Relaxed point defects in SnSi2O6 (C2/c)

Each is one defect in a periodic cell, named by the atoms that it adds and removes. Nearby atoms may have rearranged, and its site needn't be the most stable one. Unless it was free, the lattice is the bulk crystal's, which may come from another functional.

One O vacancy (O47Si16Sn8), loosely relaxed in r2SCAN:
71
Lattice="-9.7028 0 0.0062 -1.7914 8.9182 5.0464 1.7914 8.9182 -5.0464" pbc="T T T"
O -4.462 8.854 -4.87
O -6.959 8.4 -4.309
Si -1.505 8.211 -3.862
Sn -8.109 10.221 -3.808
Si -5.407 8.198 -3.734
O -5.036 6.664 -3.508
O -0.159 11.152 -3.514
O 0.048 8.362 -3.306
O -2.471 8.878 -2.734
O -5.359 9.041 -2.354
O -0.58 4.534 -2.311
O -0.599 13.48 -2.322
O -3.084 5.117 -1.781
O -7.858 9.519 -1.798
O -3.107 13.985 -1.782
O -2.885 11.191 -1.519
O -7.825 6.613 -1.438
Sn 0.448 7.974 -1.351
Sn -4.393 3.499 -1.27
Si -7.38 5.093 -1.291
Si -2.447 9.665 -1.33
Si -7.344 14.115 -1.303
Si -1.52 5.253 -1.202
Si -6.317 9.622 -1.175
Sn -4.421 12.383 -1.225
Si -1.54 14.159 -1.193
O -5.882 2.229 -1.048
O -1.099 6.778 -1.022
O -1.121 15.688 -0.987
O -5.938 11.154 -0.921
O -0.886 9.557 -0.752
O -5.81 5.006 -0.711
O -5.775 13.979 -0.736
O -8.285 4.26 -0.211
O -3.38 8.967 -0.201
O -8.272 13.423 -0.175
O -1.488 4.468 0.209
O -6.278 8.734 0.169
O -1.487 13.355 0.201
O -3.978 3.85 0.745
O -8.81 8.295 0.688
O -3.965 12.771 0.761
O -3.843 6.672 1.03
O -8.592 11.067 0.99
O -3.759 15.601 0.967
Si -3.361 8.186 1.213
Sn -0.443 9.87 1.247
Si -8.206 12.601 1.21
Si -8.288 3.585 1.253
Si -2.411 3.751 1.332
Sn -5.333 5.397 1.268
Si -7.272 8.09 1.283
Si -2.394 12.645 1.338
Sn -5.285 14.382 1.257
O -6.915 6.545 1.51
O -1.943 11.127 1.537
O -6.715 3.709 1.809
O -1.79 8.296 1.791
O -6.647 12.785 1.786
O -4.25 8.935 2.338
O -9.171 13.252 2.335
O -9.192 4.356 2.352
O -7.193 8.892 2.68
O -9.672 9.52 3.257
O -9.564 6.718 3.528
O -4.616 11.254 3.535
Si -4.196 9.724 3.745
Sn -1.366 7.977 3.81
Si -8.092 9.619 3.803
O -2.632 9.609 4.324
O -5.162 9.022 4.834

One O vacancy (O47Si16Sn8, charge -2), loosely relaxed in r2SCAN:
71
Lattice="-9.7028 0 0.0062 -1.7914 8.9182 5.0464 1.7914 8.9182 -5.0464" pbc="T T T"
O -4.504 8.85 -4.842
O -6.956 8.118 -4.333
Si -1.523 8.161 -3.857
Sn -8.23 10.266 -3.818
Si -5.457 8.131 -3.724
O -4.96 6.64 -3.432
O -0.402 11.123 -3.418
O -0.015 8.231 -3.261
O -2.505 8.854 -2.747
O -0.555 4.492 -2.307
O -5.448 8.997 -2.348
O -0.585 13.524 -2.331
O -3.03 5.061 -1.775
O -3.069 14.024 -1.732
O -7.92 9.554 -1.606
O -7.714 6.729 -1.512
O -2.873 11.199 -1.542
Si -2.449 9.669 -1.359
Si -7.309 14.136 -1.353
Sn -4.412 3.497 -1.253
Si -7.311 5.203 -1.314
Sn -9.228 7.983 -1.324
Sn -4.413 12.408 -1.274
Si -1.477 5.196 -1.167
Si -6.355 9.631 -1.154
Si -1.517 14.154 -1.169
O -5.943 2.276 -0.966
O -1.122 15.674 -0.963
O -1.03 6.709 -0.948
O -5.886 11.147 -0.905
O -5.744 5.092 -0.762
O -0.911 9.533 -0.745
O -5.758 13.996 -0.729
O -8.229 4.507 -0.185
O -3.396 8.984 -0.232
O -8.237 13.446 -0.204
O -1.485 4.36 0.215
O -6.25 8.788 0.226
O -1.441 13.317 0.212
O -3.994 3.901 0.73
O -8.805 8.306 0.748
O -3.937 12.744 0.745
O -3.772 6.648 0.938
O -8.644 11.116 1
O -3.767 15.551 0.971
Si -8.174 3.575 1.187
Si -3.361 8.177 1.166
Si -8.207 12.638 1.194
Sn -5.325 5.47 1.276
Si -7.256 8.174 1.336
Sn -0.445 9.849 1.255
Si -2.381 12.62 1.333
Sn -5.273 14.326 1.266
Si -2.466 3.731 1.359
O -1.957 11.097 1.521
O -6.872 6.649 1.597
O -6.591 3.876 1.79
O -1.806 8.288 1.756
O -6.648 12.753 1.782
O -9.092 4.396 2.314
O -4.363 8.83 2.254
O -9.142 13.327 2.322
O -7.204 9.007 2.719
O -9.694 9.55 3.274
O -9.551 6.73 3.461
O -4.716 11.158 3.471
Si -4.255 9.629 3.665
Sn -1.375 7.97 3.824
Si -8.141 9.664 3.861
O -2.69 9.533 4.099
O -5.174 8.944 4.818

One O vacancy (O47Si16Sn8, charge -1, atomic moments summing to 0.7 μB), loosely relaxed in r2SCAN:
71
Lattice="-9.7028 0 0.0062 -1.7914 8.9182 5.0464 1.7914 8.9182 -5.0464" pbc="T T T"
O -4.491 8.841 -4.857
O -6.969 8.227 -4.326
Si -1.521 8.187 -3.861
Sn -8.187 10.248 -3.818
Si -5.445 8.151 -3.734
O -5 6.638 -3.472
O -0.32 11.125 -3.475
O 0.008 8.298 -3.285
O -2.496 8.867 -2.742
O -5.407 9.006 -2.355
O -0.567 4.512 -2.306
O -0.591 13.496 -2.325
O -3.056 5.086 -1.776
O -3.083 14.012 -1.753
O -7.893 9.527 -1.693
O -7.767 6.677 -1.48
O -2.879 11.196 -1.524
Sn -4.405 3.5 -1.259
Si -7.336 5.159 -1.309
Sn 0.46 7.988 -1.346
Si -2.448 9.667 -1.346
Si -7.321 14.131 -1.323
Si -1.498 5.223 -1.181
Si -6.338 9.622 -1.17
Sn -4.405 12.404 -1.242
Si -1.524 14.153 -1.18
O -5.914 2.25 -1.004
O -1.062 6.743 -0.984
O -1.122 15.678 -0.983
O -5.901 11.148 -0.924
O -5.769 5.062 -0.736
O -0.902 9.546 -0.743
O -5.761 13.989 -0.728
O -8.244 4.404 -0.196
O -3.389 8.971 -0.222
O -8.249 13.433 -0.19
O -1.49 4.414 0.215
O -6.258 8.764 0.2
O -1.461 13.336 0.21
O -3.993 3.883 0.735
O -8.806 8.296 0.718
O -3.949 12.757 0.757
O -3.803 6.662 0.986
O -8.615 11.09 0.995
O -3.768 15.574 0.977
Si -8.194 3.612 1.229
Si -3.36 8.185 1.187
Si -8.201 12.618 1.201
Si -2.447 3.735 1.345
Sn -5.318 5.438 1.278
Si -7.262 8.138 1.308
Sn -10.145 9.854 1.255
Si -2.384 12.633 1.338
Sn -5.277 14.352 1.267
O -1.946 11.112 1.529
O -6.883 6.604 1.55
O -6.62 3.837 1.81
O -1.799 8.291 1.775
O -6.643 12.764 1.787
O -9.125 4.39 2.333
O -4.318 8.885 2.283
O -9.15 13.291 2.328
O -7.199 8.952 2.7
O -9.685 9.536 3.261
O -9.557 6.725 3.494
O -4.675 11.196 3.501
Si -4.238 9.664 3.701
Sn -1.376 7.973 3.822
Si -8.121 9.638 3.834
O -2.68 9.545 4.207
O -5.188 8.973 4.819

One O vacancy (O47Si16Sn8, charge +2), loosely relaxed in HSE06:
71
Lattice="-9.7028 0 0.0062 -1.7914 8.9182 5.0464 1.7914 8.9182 -5.0464" pbc="T T T"
O -4.562 8.855 -4.828
O -7.093 8.222 -4.358
Si -5.554 8.098 -3.812
Si -1.573 8.177 -3.818
Sn 1.335 9.885 -3.799
O -0.114 11.155 -3.516
O -0.016 8.328 -3.245
O -2.516 8.863 -2.704
O -0.61 4.556 -2.354
O -5.456 8.591 -2.301
O -0.549 13.468 -2.321
O -7.865 9.492 -1.827
O -3.087 13.98 -1.783
O -3.06 5.114 -1.741
O -2.816 11.23 -1.582
O -7.788 6.726 -1.384
Si -7.329 5.225 -1.338
Si -2.447 9.7 -1.333
Sn -4.39 12.367 -1.34
Sn -4.416 3.587 -1.168
Si -1.47 5.247 -1.171
Sn 0.433 7.995 -1.24
Si -6.299 9.54 -1.248
O -5.809 11.052 -1.194
Si -1.515 14.118 -1.206
O -1.073 6.771 -0.984
O -1.157 15.66 -1.007
O -5.768 5.12 -0.708
O -0.892 9.562 -0.737
O -5.708 13.973 -0.689
O -6.255 2.363 -0.634
Si -7.217 14.608 -0.558
O -8.159 4.251 -0.338
O -3.419 9.078 -0.201
O -8.19 13.397 -0.182
O -1.434 4.438 0.21
O -6.308 8.888 0.222
O -1.449 13.322 0.19
Si -7.446 3.077 0.491
O -3.918 12.676 0.702
O -3.943 3.91 0.77
O -8.803 8.369 0.775
O -3.819 6.719 0.95
O -8.436 1.962 0.985
O -6.901 15.41 0.976
O -3.799 15.569 1.031
O -8.631 11.111 1.11
Si -3.408 8.245 1.174
Si -8.2 12.622 1.234
Si -2.367 3.752 1.335
Sn -5.331 5.55 1.315
Sn -0.467 9.891 1.253
Si -2.356 12.626 1.323
Sn -5.124 14.198 1.312
Si -7.25 8.28 1.383
O -1.938 11.122 1.588
O -6.563 3.802 1.673
O -6.818 6.771 1.693
O -1.84 8.337 1.754
O -6.648 12.76 1.879
O -4.326 8.91 2.329
O -9.107 13.45 2.268
O -7.25 9.211 2.746
O -9.785 9.543 3.288
O -9.59 6.748 3.485
O -4.834 11.179 3.57
Sn -1.467 7.964 3.72
Si -4.325 9.67 3.746
Si -8.269 9.677 3.894
O -2.75 9.565 4.312
O -5.23 8.951 4.868

One O vacancy (O47Si16Sn8, charge +1, atomic moments summing to 0.9 μB), loosely relaxed in HSE06:
71
Lattice="-9.7028 0 0.0062 -1.7914 8.9182 5.0464 1.7914 8.9182 -5.0464" pbc="T T T"
O -4.57 8.79 -4.823
O -7.098 8.217 -4.336
Si -5.569 8.066 -3.792
Si -1.595 8.223 -3.846
Sn 1.304 9.874 -3.771
O -0.135 11.159 -3.5
O -0.043 8.331 -3.241
O -2.531 8.883 -2.708
O -0.588 4.577 -2.374
O -5.469 8.584 -2.285
O -0.51 13.484 -2.314
O -3.04 5.121 -1.764
O -7.881 9.477 -1.797
O -3.077 13.97 -1.803
O -2.827 11.232 -1.567
O -7.81 6.718 -1.451
Sn -4.404 12.383 -1.36
Si -7.305 5.225 -1.33
Si -2.453 9.705 -1.327
Sn -4.337 3.45 -1.214
Si -1.468 5.233 -1.18
Sn 0.426 7.976 -1.231
Si -6.311 9.535 -1.228
O -5.799 11.037 -1.172
Si -1.513 14.104 -1.217
O -1.083 6.764 -0.983
O -1.167 15.648 -0.993
O -5.779 5.191 -0.696
O -0.898 9.554 -0.732
O -5.709 13.988 -0.723
Si -7.222 14.591 -0.563
O -6.504 2.289 -0.546
O -8.188 4.299 -0.321
O -3.423 9.075 -0.197
O -8.228 13.4 -0.215
O -1.409 4.444 0.214
O -6.318 8.898 0.249
O -1.434 13.307 0.179
Si -7.533 3.086 0.514
O -3.898 12.699 0.676
O -3.916 3.94 0.792
O -8.801 8.354 0.785
O -3.813 6.718 0.955
O -6.93 15.385 0.982
O -3.845 15.629 0.961
O -8.565 2.053 1.104
O -8.626 11.111 1.089
Si -3.405 8.236 1.177
Si -8.161 12.621 1.209
Si -2.36 3.768 1.337
Sn -5.326 5.524 1.27
Sn -0.457 9.885 1.258
Si -2.349 12.626 1.314
Sn -5.119 14.209 1.296
Si -7.251 8.282 1.419
O -1.93 11.12 1.583
O -6.604 3.807 1.68
O -6.788 6.787 1.725
O -1.839 8.324 1.747
O -6.58 12.776 1.708
O -4.314 8.892 2.344
O -9.05 13.421 2.284
O -7.288 9.229 2.776
O -9.817 9.481 3.278
O -9.586 6.733 3.474
O -4.485 11.259 3.526
Sn -1.463 7.926 3.723
Si -4.235 9.703 3.734
Si -8.329 9.663 3.933
O -2.695 9.507 4.334
O -5.206 9.066 4.87

One O vacancy (O47Si16Sn8), loosely relaxed in HSE06:
71
Lattice="-9.7028 0 0.0062 -1.7914 8.9182 5.0464 1.7914 8.9182 -5.0464" pbc="T T T"
O -4.497 8.851 -4.875
O -6.979 8.355 -4.337
Si -1.557 8.16 -3.844
Sn 1.33 9.904 -3.791
Si -5.43 8.188 -3.733
O -0.243 11.07 -3.55
O -5.027 6.661 -3.525
O 0.001 8.298 -3.26
O -2.49 8.851 -2.718
O -5.407 9.012 -2.353
O -0.556 4.499 -2.315
O -0.534 13.392 -2.334
O -3.056 5.062 -1.794
O -7.906 9.517 -1.797
O -3.016 13.971 -1.783
O -7.743 6.715 -1.527
O -2.88 11.173 -1.526
Si -7.257 14.005 -1.491
Sn -4.418 3.496 -1.273
Si -7.347 5.189 -1.268
Sn 0.45 7.937 -1.266
Si -2.456 9.65 -1.321
Si -1.499 5.194 -1.2
Si -6.349 9.678 -1.218
Sn -4.384 12.403 -1.241
Si -1.46 14.099 -1.204
O -5.927 2.269 -1.004
O -1.069 6.716 -0.994
O -5.922 11.198 -0.987
O -1.029 15.621 -0.996
O -5.732 13.982 -0.751
O -5.78 5.05 -0.704
O -0.898 9.517 -0.738
O -8.183 13.365 -0.279
O -3.384 8.959 -0.193
O -8.28 4.614 -0.055
O -1.47 4.399 0.208
O -6.302 8.862 0.17
O -1.437 13.307 0.199
O -3.972 3.85 0.73
O -8.791 8.316 0.728
O -3.935 12.765 0.743
O -3.782 6.645 1.015
O -8.644 11.121 1.01
O -3.779 15.555 1.007
O -8.817 2.416 1.231
Si -3.351 8.168 1.209
Si -8.216 12.65 1.18
Sn -5.31 14.346 1.246
Si -2.422 3.685 1.307
Sn -5.305 5.429 1.281
Si -7.229 8.185 1.304
Sn -10.146 9.884 1.26
Si -2.378 12.626 1.328
Si -8.322 3.93 1.44
O -6.808 6.666 1.534
O -1.96 11.101 1.53
O -6.681 3.902 1.849
O -1.789 8.304 1.787
O -6.659 12.785 1.781
O -4.273 8.873 2.332
O -9.134 13.324 2.352
O -7.187 8.991 2.696
O -9.678 9.499 3.252
O -9.56 6.607 3.371
O -4.688 11.184 3.538
Si -4.24 9.665 3.733
Sn -11.005 7.91 3.773
Si -8.118 9.663 3.828
O -2.676 9.524 4.311
O -5.168 8.95 4.848

One interstitial H atom (HO36Si12Sn6, net moment 1 μB), relaxed in r2SCAN with the lattice free:
55
Lattice="-0.0178 -8.9888 0.0395 7.9664 -0.0063 5.0285 -14.6345 13.4539 -0.0405" pbc="T T T"
O -11.26 4.44 0.22
O -1.514 -4.598 0.262
O -6.336 -0.083 0.279
O -13.434 6.903 0.594
O 0.92 -0.702 0.738
O -4.033 3.919 0.724
O -8.862 8.334 0.754
O -3.889 -2.28 1.053
O -8.621 2.15 1.056
Si 1.557 -5.034 1.165
Si -3.427 -0.765 1.25
Si -8.26 3.697 1.231
Si -2.49 3.736 1.329
Sn -5.37 5.457 1.267
Si -7.296 8.197 1.323
Sn -10.155 9.961 1.264
Si -12.173 12.689 1.29
Sn -0.577 1.008 1.355
O -6.91 6.656 1.496
O -11.666 11.191 1.525
O -2.216 2.185 1.554
O -1.871 -0.67 1.844
O -6.704 3.87 1.812
O -11.559 8.415 1.765
O -9.244 4.375 2.322
O 0.547 -4.664 2.357
O -4.34 -0.043 2.384
O 2.453 0.039 2.732
O -2.407 4.571 2.709
O -7.254 8.94 2.752
O 4.881 -3.911 3.304
O -4.916 5.175 3.3
O -0.036 0.532 3.423
O -4.65 2.39 3.418
O 0.1 -2.316 3.527
O 4.983 -6.753 3.557
Si -4.227 0.878 3.704
Si 5.432 -8.279 3.768
Sn 3.485 -5.498 3.806
Si 0.553 -3.825 3.759
Sn -1.377 -1.032 3.821
Sn -6.267 3.485 3.815
Si 1.544 0.704 3.897
Si -3.33 5.237 3.853
Si -8.192 9.669 3.853
O 1.978 2.247 4.021
O -7.736 11.189 4.03
O -2.91 6.767 4.083
O 2.119 -3.925 4.325
O -2.7 0.63 4.331
O -7.637 5.043 4.278
H -5.373 6.756 4.667
O -0.352 4.448 4.835
O -5.204 9.329 4.845
O 4.527 0.009 4.864

One interstitial Ag atom (AgO48Si16Sn8, charge +3), loosely relaxed in r2SCAN:
73
Lattice="-9.7028 0 0.0062 -1.7914 8.9182 5.0464 1.7914 8.9182 -5.0464" pbc="T T T"
O -4.501 8.912 -4.85
O -6.995 8.251 -4.294
Si -1.592 8.193 -3.866
Sn -8.336 9.939 -3.79
Si -5.381 8.2 -3.708
O -5.022 6.66 -3.515
O -0.201 11.078 -3.525
O 0.027 8.233 -3.286
O -2.462 8.904 -2.719
O -0.529 4.573 -2.349
O -5.387 9.007 -2.324
O -0.523 13.412 -2.336
O -3.036 5.081 -1.788
O -7.899 6.572 -1.785
O -7.902 9.462 -1.806
O -3.027 14.01 -1.76
O -2.859 11.237 -1.485
Sn -4.338 3.485 -1.274
Si -7.276 5.086 -1.325
Si -2.469 9.698 -1.314
Sn -4.434 12.404 -1.256
Si -7.279 14.139 -1.343
Si -1.484 5.218 -1.191
Sn 0.393 8.024 -1.184
Si -6.339 9.666 -1.192
Si -1.487 13.986 -1.203
O -5.921 2.329 -1.054
O -1.071 6.749 -0.975
O -5.98 11.207 -0.991
O -5.738 5.096 -0.771
O -0.898 9.583 -0.725
O -5.728 14.005 -0.744
O -0.864 15.468 -0.725
O -8.242 4.501 -0.201
O -3.394 8.971 -0.207
O -8.235 13.486 -0.194
O -1.425 4.378 0.184
O -6.299 8.829 0.18
O -1.431 13.259 0.249
O -3.943 3.844 0.729
O -3.963 12.761 0.745
O -8.792 8.305 0.765
O -8.576 11.081 0.944
O -8.572 2.171 0.978
O -3.723 6.614 1.029
O -3.746 15.572 0.987
Si -8.119 12.588 1.141
Si -8.179 3.705 1.217
Si -3.346 8.16 1.18
Si -2.381 3.699 1.293
Sn -5.279 5.424 1.259
Si -7.214 8.168 1.34
Sn -10.137 9.936 1.273
Sn -5.283 14.359 1.26
Ag -10.136 15.316 1.28
Si -2.446 12.578 1.37
O -6.833 6.621 1.48
O -2.007 11.068 1.593
O -6.618 3.849 1.784
O -1.772 8.295 1.761
O -6.603 12.763 1.772
O -9.132 4.391 2.324
O -4.268 8.811 2.34
O -9.131 13.304 2.251
O -7.163 8.974 2.731
O -9.665 9.578 3.256
O -9.481 6.753 3.495
O -4.591 11.196 3.499
Sn -10.956 8.017 3.711
Si -4.226 9.657 3.706
Si -8.093 9.702 3.836
O -2.665 9.455 4.32
O -5.174 9 4.844

One interstitial Ag atom (AgO48Si16Sn8, charge -1), loosely relaxed in r2SCAN:
73
Lattice="-9.7028 0 0.0062 -1.7914 8.9182 5.0464 1.7914 8.9182 -5.0464" pbc="T T T"
O -4.531 8.845 -4.847
O -7.017 8.342 -4.333
Si -1.633 8.27 -3.92
Sn 1.304 9.924 -3.778
Si -5.469 8.193 -3.699
O -5.054 6.66 -3.514
O -0.059 8.395 -3.5
O -0.258 11.086 -3.506
O -2.535 8.944 -2.757
O -0.642 4.631 -2.335
O -5.417 9.05 -2.338
O -0.571 13.423 -2.333
O -3.149 4.989 -1.815
O -7.904 9.676 -1.841
O -3.081 14.003 -1.788
O -7.226 6.716 -1.705
O -2.917 11.231 -1.519
Sn -4.391 3.407 -1.272
Si -7.163 5.187 -1.339
Si -2.484 9.695 -1.327
Sn -4.448 12.423 -1.269
Si -7.34 14.146 -1.322
Si -1.639 5.227 -1.162
Sn 0.372 7.698 -1.186
Si -6.402 9.705 -1.213
Si -1.523 14.109 -1.235
O -5.945 2.256 -0.967
O -1.042 15.623 -0.993
O -5.952 11.225 -0.946
O -1.53 6.756 -0.84
O -5.66 4.945 -0.707
O -0.965 9.628 -0.717
O -5.779 14.014 -0.745
O -8.21 4.671 -0.197
O -3.453 8.992 -0.221
O -8.275 13.467 -0.173
O -1.482 4.307 0.163
O -6.375 8.901 0.189
O -1.497 13.339 0.203
O -3.977 12.792 0.734
O -3.976 3.807 0.756
O -8.712 2.283 0.864
O -8.854 8.312 0.939
O -8.596 11.076 0.917
O -3.843 15.642 0.943
O -3.769 6.612 1.002
Si -3.366 8.152 1.149
Si -8.246 3.778 1.157
Sn -0.45 9.9 1.219
Si -8.179 12.58 1.181
Si -2.426 3.688 1.319
Sn -5.313 5.42 1.252
Si -7.269 8.203 1.346
Sn -5.32 14.37 1.26
Si -2.443 12.649 1.36
Ag -0.598 15.276 1.409
O -6.802 6.677 1.533
O -1.954 11.159 1.608
O -6.688 3.863 1.777
O -1.824 8.326 1.761
O -6.637 12.735 1.752
O -9.173 4.435 2.32
O -4.315 8.807 2.293
O -9.123 13.165 2.376
O -7.158 8.998 2.753
O -9.707 9.568 3.268
O -4.634 11.184 3.405
O -9.558 6.751 3.539
Sn -1.351 8.022 3.734
Si -4.273 9.648 3.665
Si -8.144 9.649 3.853
O -2.721 9.533 4.262
O -5.311 9.059 4.758

One interstitial Ag atom (AgO48Si16Sn8, charge +2, atomic moments summing to 0.9 μB), loosely relaxed in r2SCAN:
73
Lattice="-9.7028 0 0.0062 -1.7914 8.9182 5.0464 1.7914 8.9182 -5.0464" pbc="T T T"
O -4.492 8.902 -4.854
O -6.991 8.276 -4.307
Si -1.583 8.2 -3.855
Sn -8.339 9.923 -3.787
Si -5.393 8.204 -3.72
O -5.022 6.665 -3.519
O -0.192 11.081 -3.53
O 0.018 8.27 -3.269
O -2.481 8.894 -2.716
O -0.527 4.568 -2.361
O -0.527 13.417 -2.352
O -5.389 9.003 -2.328
O -3.035 5.08 -1.792
O -7.898 9.48 -1.796
O -3.033 14.003 -1.774
O -7.858 6.607 -1.707
O -2.865 11.224 -1.492
Sn -4.345 3.484 -1.275
Si -7.281 5.112 -1.304
Si -2.468 9.688 -1.314
Sn -4.424 12.405 -1.254
Si -7.288 14.134 -1.33
Si -1.478 5.214 -1.203
Sn 0.413 8.009 -1.196
Si -6.336 9.664 -1.193
Si -1.483 14.02 -1.224
O -5.912 2.311 -1.045
O -1.068 6.743 -0.982
O -5.962 11.201 -0.98
O -5.732 5.088 -0.756
O -0.906 15.513 -0.813
O -0.897 9.568 -0.728
O -5.732 14.002 -0.739
O -8.239 4.5 -0.184
O -3.397 8.971 -0.203
O -8.239 13.481 -0.177
O -1.425 4.375 0.172
O -6.298 8.823 0.178
O -1.44 13.26 0.213
O -3.939 3.841 0.725
O -3.96 12.764 0.742
O -8.79 8.301 0.763
O -8.577 11.082 0.949
O -8.579 2.168 0.996
O -3.729 6.616 1.021
O -3.745 15.579 0.991
Si -8.184 3.7 1.223
Si -3.345 8.159 1.183
Si -8.135 12.592 1.17
Si -2.375 3.697 1.289
Sn -5.28 5.42 1.259
Si -7.215 8.163 1.336
Sn -10.136 9.926 1.266
Si -2.429 12.587 1.344
Sn -5.281 14.364 1.258
Ag -10.137 15.294 1.27
O -6.828 6.621 1.493
O -1.995 11.076 1.582
O -6.621 3.843 1.79
O -1.771 8.296 1.758
O -6.604 12.766 1.774
O -9.133 4.384 2.338
O -4.267 8.811 2.342
O -9.12 13.288 2.294
O -7.165 8.97 2.726
O -9.667 9.566 3.251
O -9.488 6.745 3.5
O -4.604 11.194 3.489
Sn -10.975 8.003 3.717
Si -4.228 9.659 3.71
Si -8.096 9.691 3.834
O -2.666 9.475 4.312
O -5.173 9.003 4.849

One interstitial Ag atom (AgO96Si32Sn16, charge +1), loosely relaxed in r2SCAN:
145
Lattice="11.4942 0 -5.0526 7.9113 -8.9182 5.0402 -7.9113 -8.9182 -5.0402" pbc="T T T"
O 4.49 -9.528 -9.372
Sn 3.134 -7.927 -8.83
O 1.783 -9.535 -8.294
O -0.711 -8.967 -7.751
O 6.083 -8.859 -7.38
O 8.414 -3.843 -6.856
O 8.436 -12.763 -6.822
O 3.585 -8.335 -6.837
O 3.733 -11.147 -6.573
O 8.61 -6.634 -6.574
Si -0.674 -8.162 -6.355
Si 9.03 -8.165 -6.374
Sn 7.116 -14.351 -6.283
Si 4.203 -12.67 -6.307
Sn 2.219 -9.856 -6.252
Sn 7.062 -5.433 -6.33
Si 5.146 -8.182 -6.245
O 0.719 -11.11 -6.048
O 5.542 -6.651 -6.042
O 5.758 -12.766 -5.758
O 0.888 -8.294 -5.765
O 5.738 -3.847 -5.791
O 8.092 -8.856 -5.251
O 3.236 -13.338 -5.216
O -1.609 -8.856 -5.235
O 3.24 -4.395 -5.232
O 10.042 -13.444 -4.85
O -4.509 -8.971 -4.861
O 5.18 -8.995 -4.856
O 10 -4.526 -4.881
O 7.544 -13.996 -4.288
O 2.689 -9.534 -4.279
O 12.391 -9.542 -4.309
O 7.515 -5.087 -4.324
O 12.579 -15.653 -4.069
O 7.727 -11.196 -4.059
O 12.581 -6.755 -4.062
O -1.983 -11.188 -4.048
O 2.867 -6.734 -4.048
O 7.726 -2.273 -4.049
Si 12.979 -14.119 -3.858
Si 8.136 -9.666 -3.858
Si 3.288 -14.142 -3.819
Sn 6.207 -12.408 -3.756
Si -1.568 -9.66 -3.84
Sn 11.046 -7.972 -3.791
Sn 1.34 -7.944 -3.757
Si 3.278 -5.204 -3.838
Si 13.031 -5.249 -3.834
Sn 6.183 -3.491 -3.793
Ag 11.092 -2.648 -3.804
Si 8.117 -0.737 -3.844
Si 9.109 -14.119 -3.714
Si -5.427 -9.652 -3.727
Si 4.257 -9.667 -3.707
Si -0.605 -5.221 -3.737
Si 9.061 -5.238 -3.74
O 9.511 -15.653 -3.505
O -5.046 -11.19 -3.516
O 4.664 -11.2 -3.519
O -0.203 -6.748 -3.517
O 9.519 -6.745 -3.53
O 4.662 -2.272 -3.517
O 4.852 -13.992 -3.255
O -0.005 -9.531 -3.257
O 9.697 -9.538 -3.273
O 4.839 -5.07 -3.256
O 2.339 -13.451 -2.712
O 12.044 -13.447 -2.721
O -2.508 -8.969 -2.718
O 7.194 -8.978 -2.735
O 12.085 -4.561 -2.682
O 2.34 -4.534 -2.696
O 9.143 -4.392 -2.363
O -0.56 -13.316 -2.327
O 9.151 -13.311 -2.322
O 4.296 -8.856 -2.318
O 13.998 -8.857 -2.332
O -0.559 -4.42 -2.337
O 6.648 -12.757 -1.766
O 1.794 -8.303 -1.766
O 11.498 -8.297 -1.788
O 6.647 -3.845 -1.795
O 6.83 -15.553 -1.521
O 1.973 -11.1 -1.539
O 11.678 -11.104 -1.538
O 6.827 -6.639 -1.547
O 16.548 -6.648 -1.533
O 1.957 -2.195 -1.52
Sn 5.298 -14.341 -1.26
Si 2.379 -12.629 -1.327
Si 12.084 -12.634 -1.329
Sn 0.443 -9.889 -1.255
Sn 10.152 -9.887 -1.276
Si 7.237 -8.169 -1.342
Si 16.946 -8.179 -1.335
Sn 5.297 -5.427 -1.26
Si -1.526 -3.738 -1.255
Si 2.384 -3.719 -1.307
Si 3.361 -17.081 -1.216
Si -1.492 -12.633 -1.192
Si 8.214 -12.627 -1.193
Si 3.358 -8.172 -1.187
Si 13.061 -8.168 -1.207
Si 8.206 -3.717 -1.213
O 3.767 -15.554 -1.004
O -1.085 -11.103 -0.988
O 8.621 -11.098 -0.987
O 3.767 -6.642 -0.979
O 13.482 -6.638 -1.003
O -1.058 -2.212 -1.006
O 3.946 -12.759 -0.755
O 8.802 -8.299 -0.765
O -0.901 -8.297 -0.741
O 3.943 -3.846 -0.725
O 1.443 -13.31 -0.197
O 6.299 -8.856 -0.214
O 16.011 -8.861 -0.203
O 1.447 -4.385 -0.148
O 8.253 -13.443 0.196
O 3.401 -8.983 0.205
O 13.104 -8.976 0.187
O 8.25 -4.526 0.179
O 5.743 -13.992 0.735
O 10.599 -9.53 0.727
O 5.752 -5.071 0.735
O 5.929 -11.197 0.994
O 10.802 -6.751 0.994
Sn 4.387 -12.408 1.233
Si 6.337 -9.664 1.178
Sn 9.255 -7.942 1.225
Si 2.458 -9.668 1.328
Si 12.162 -9.662 1.309
Si 7.314 -5.203 1.317
Sn 4.41 -3.491 1.272
O 2.866 -11.198 1.533
O 7.728 -6.733 1.522
O 7.907 -9.53 1.746
O 3.05 -13.996 1.768
O 3.081 -5.088 1.802
O 5.418 -8.986 2.325
O 12.206 -8.856 2.704
O 9.71 -8.294 3.233
Sn 8.375 -9.85 3.717
O 7.014 -8.327 4.308
